Relaxed crystal structures

FeNi2Zn (Pmma), relaxed in r2SCAN:
{"group": "Pmma", "cell": {"a": 3.76, "b": 3.279, "c": 7.483}, "sites": [["Zn", "2e", 0.25, 0, 0.1261], ["Ni", "2f", 0.25, 0.5, 0.8712], ["Fe", "2e", 0.25, 0, 0.6277], ["Ni", "2f", 0.25, 0.5, 0.3823]]}

NaNi28Zn22Ga5 (C2/m), relaxed in r2SCAN:
{"group": "C2/m", "cell": {"a": 7.619, "b": 12.918, "c": 13.482, "beta": 98.12}, "sites": [["Na", "2a", 0, 0, 0], ["Ga", "2b", 0, 0.5, 0], ["Zn", "4g", 0, 0.2395, 0], ["Ni", "8j", 0.2657, 0.1306, 0], ["Zn", "4i", 0.2854, 0, 0.1449], ["Zn", "4i", 0.787, 0, 0.1448], ["Ga", "8j", 0.2863, 0.2501, 0.1452], ["Ni", "8j", 0.0376, 0.1312, 0.1504], ["Ni", "8j", 0.0357, 0.3721, 0.1428], ["Zn", "4i", 0.0715, 0, 0.2859], ["Zn", "4i", 0.5714, 0, 0.2856], ["Zn", "8j", 0.0731, 0.252, 0.2922], ["Ni", "8j", 0.3215, 0.1262, 0.2862], ["Ni", "8j", 0.3216, 0.374, 0.2863], ["Zn", "4i", 0.3568, 0, 0.4276], ["Zn", "4i", 0.8572, 0, 0.4283], ["Zn", "8j", 0.3576, 0.2501, 0.4303], ["Ni", "8j", 0.1072, 0.1237, 0.4288], ["Ni", "8j", 0.1075, 0.3769, 0.4298]]}

NaNi30Zn20InGe4 (C2/m), relaxed in r2SCAN:
{"group": "C2/m", "cell": {"a": 7.622, "b": 13.028, "c": 13.441, "beta": 98.16}, "sites": [["Na", "2a", 0, 0, 0], ["In", "2b", 0, 0.5, 0], ["Zn", "4g", 0, 0.2427, 0], ["Ni", "8j", 0.258, 0.1386, -0.0002], ["Zn", "4i", 0.2827, 0, 0.1479], ["Zn", "4i", 0.7912, 0, 0.1484], ["Ge", "8j", 0.2872, 0.2496, 0.1494], ["Ni", "8j", 0.0374, 0.1355, 0.1517], ["Ni", "8j", 0.0373, 0.3658, 0.1486], ["Zn", "4i", 0.0773, 0, 0.2886], ["Zn", "4i", 0.5666, 0, 0.2886], ["Zn", "8j", 0.0747, 0.2509, 0.2991], ["Ni", "8j", 0.3224, 0.1276, 0.2887], ["Ni", "8j", 0.3212, 0.374, 0.2873], ["Ni", "4i", 0.3606, 0, 0.4284], ["Zn", "4i", 0.8536, 0, 0.4297], ["Zn", "8j", 0.3584, 0.2511, 0.4325], ["Ni", "8j", 0.1107, 0.1211, 0.43], ["Ni", "8j", 0.1053, 0.3787, 0.4322]]}

NaNi34Zn23GaGe5 (Cmmm), relaxed in r2SCAN:
{"group": "Cmmm", "cell": {"a": 7.576, "b": 12.999, "c": 15.184}, "sites": [["Na", "2a", 0, 0, 0], ["Ge", "2b", 0.5, 0, 0], ["Zn", "4i", 0, 0.2357, 0], ["Ni", "8p", 0.2708, 0.1314, 0], ["Zn", "8o", 0.2476, 0, 0.1295], ["Ge", "8m", 0.25, 0.25, 0.1285], ["Ni", "8n", 0, 0.1342, 0.1332], ["Ni", "8n", 0, 0.3693, 0.1261], ["Zn", "4k", 0, 0, 0.2514], ["Zn", "4l", 0, 0.5, 0.2509], ["Zn", "8n", 0, 0.251, 0.2615], ["Ni", "16r", 0.2508, 0.129, 0.2512], ["Zn", "8o", 0.2527, 0, 0.3731], ["Zn", "8m", 0.25, 0.25, 0.3843], ["Ni", "8n", 0, 0.1223, 0.378], ["Ni", "8n", 0, 0.3763, 0.3783], ["Ga", "2d", 0, 0, 0.5], ["Zn", "2c", 0.5, 0, 0.5], ["Ni", "4j", 0, 0.2505, 0.5], ["Ni", "8q", 0.2485, 0.1209, 0.5]]}

KNi34Zn23GaGe5 (Cmmm), relaxed in r2SCAN:
{"group": "Cmmm", "cell": {"a": 7.598, "b": 13.029, "c": 15.332}, "sites": [["K", "2a", 0, 0, 0], ["Ge", "2b", 0.5, 0, 0], ["Zn", "4i", 0, 0.2291, 0], ["Ni", "8p", 0.2859, 0.1365, 0], ["Zn", "8o", 0.2578, 0, 0.1357], ["Ge", "8m", 0.25, 0.25, 0.1294], ["Ni", "8n", 0, 0.1395, 0.1403], ["Ni", "8n", 0, 0.3661, 0.1307], ["Zn", "4k", 0, 0, 0.2518], ["Zn", "4l", 0, 0.5, 0.2549], ["Zn", "8n", 0, 0.2521, 0.2658], ["Ni", "16r", 0.2508, 0.1301, 0.2542], ["Zn", "8o", 0.2522, 0, 0.3739], ["Zn", "8m", 0.25, 0.25, 0.3862], ["Ni", "8n", 0, 0.1216, 0.379], ["Ni", "8n", 0, 0.3766, 0.3807], ["Ga", "2d", 0, 0, 0.5], ["Zn", "2c", 0.5, 0, 0.5], ["Ni", "4j", 0, 0.2498, 0.5], ["Ni", "8q", 0.2484, 0.1203, 0.5]]}

CaNi35Zn22Ge6 (Cmmm), relaxed in r2SCAN:
{"group": "Cmmm", "cell": {"a": 7.574, "b": 13.038, "c": 15.245}, "sites": [["Ca", "2a", 0, 0, 0], ["Ge", "2b", 0.5, 0, 0], ["Zn", "4i", 0, 0.2326, 0], ["Ni", "8p", 0.2781, 0.1325, 0], ["Zn", "8o", 0.2558, 0, 0.1342], ["Ge", "8m", 0.25, 0.25, 0.1296], ["Ni", "8n", 0, 0.1361, 0.1366], ["Ni", "8n", 0, 0.3658, 0.1294], ["Zn", "4k", 0, 0, 0.2521], ["Zn", "4l", 0, 0.5, 0.2532], ["Zn", "8n", 0, 0.2506, 0.2652], ["Ni", "16r", 0.2509, 0.1298, 0.2537], ["Zn", "8o", 0.2603, 0, 0.3746], ["Zn", "8m", 0.25, 0.25, 0.3862], ["Ni", "8n", 0, 0.1188, 0.3797], ["Ni", "8n", 0, 0.3755, 0.381], ["Ge", "2d", 0, 0, 0.5], ["Ni", "2c", 0.5, 0, 0.5], ["Ni", "4j", 0, 0.2497, 0.5], ["Ni", "8q", 0.2486, 0.1193, 0.5]]}

NaNi34Zn23GaGe5 (Amm2), relaxed in r2SCAN:
{"group": "Amm2", "cell": {"a": 15.218, "b": 7.588, "c": 12.963}, "sites": [["Na", "2a", 0, 0, -0.0013], ["Ge", "2a", 0, 0, 0.5014], ["Ga", "2a", 0, 0, 0.2341], ["Zn", "2a", 0, 0, 0.7657], ["Ni", "4d", 0, 0.2693, 0.1335], ["Ni", "4d", 0, 0.2746, 0.8664], ["Zn", "8f", 0.1293, 0.2485, -0.0003], ["Ge", "8f", 0.1307, 0.2529, 0.2503], ["Ni", "4c", 0.1329, 0, 0.135], ["Ni", "4c", 0.1343, 0, 0.8665], ["Ni", "4c", 0.1263, 0, 0.3674], ["Ni", "4c", 0.126, 0, 0.6303], ["Zn", "4c", 0.252, 0, 0.0004], ["Zn", "4c", 0.2514, 0, 0.4998], ["Zn", "4c", 0.2617, 0, 0.2511], ["Zn", "4c", 0.2621, 0, 0.7486], ["Ni", "8f", 0.2515, 0.2509, 0.128], ["Ni", "8f", 0.2519, 0.2508, 0.872], ["Zn", "8f", 0.3751, 0.2499, 0.0001], ["Zn", "8f", 0.3839, 0.25, 0.2499], ["Ni", "4c", 0.378, 0, 0.1236], ["Ni", "4c", 0.378, 0, 0.8766], ["Ni", "4c", 0.3784, 0, 0.3768], ["Ni", "4c", 0.3785, 0, 0.623], ["Zn", "2b", 0.5, 0, 0], ["Zn", "2b", 0.5, 0, 0.4999], ["Ni", "2b", 0.5, 0, 0.25], ["Ni", "2b", 0.5, 0, 0.75], ["Ni", "4e", 0.5, 0.2498, 0.1223], ["Ni", "4e", 0.5, 0.2498, 0.8776]]}

NaNi34Zn23GaGe5 (Cmmm), relaxed in r2SCAN:
{"group": "Cmmm", "cell": {"a": 7.503, "b": 13.153, "c": 15.111}, "sites": [["Na", "2a", 0, 0, 0], ["Ge", "2b", 0.5, 0, 0], ["Zn", "4i", 0, 0.2381, 0], ["Ni", "8p", 0.2689, 0.126, 0], ["Zn", "8o", 0.2464, 0, 0.1313], ["Zn", "8m", 0.25, 0.25, 0.1244], ["Ni", "8n", 0, 0.1277, 0.1323], ["Ni", "8n", 0, 0.3767, 0.1255], ["Zn", "4k", 0, 0, 0.2534], ["Zn", "4l", 0, 0.5, 0.2525], ["Zn", "8n", 0, 0.2525, 0.2488], ["Ni", "16r", 0.2492, 0.1305, 0.2548], ["Zn", "8o", 0.2531, 0, 0.373], ["Ge", "8m", 0.25, 0.25, 0.3848], ["Ni", "8n", 0, 0.1275, 0.3766], ["Ni", "8n", 0, 0.3715, 0.3769], ["Ga", "2d", 0, 0, 0.5], ["Zn", "2c", 0.5, 0, 0.5], ["Ni", "4j", 0, 0.2508, 0.5], ["Ni", "8q", 0.248, 0.1213, 0.5]]}
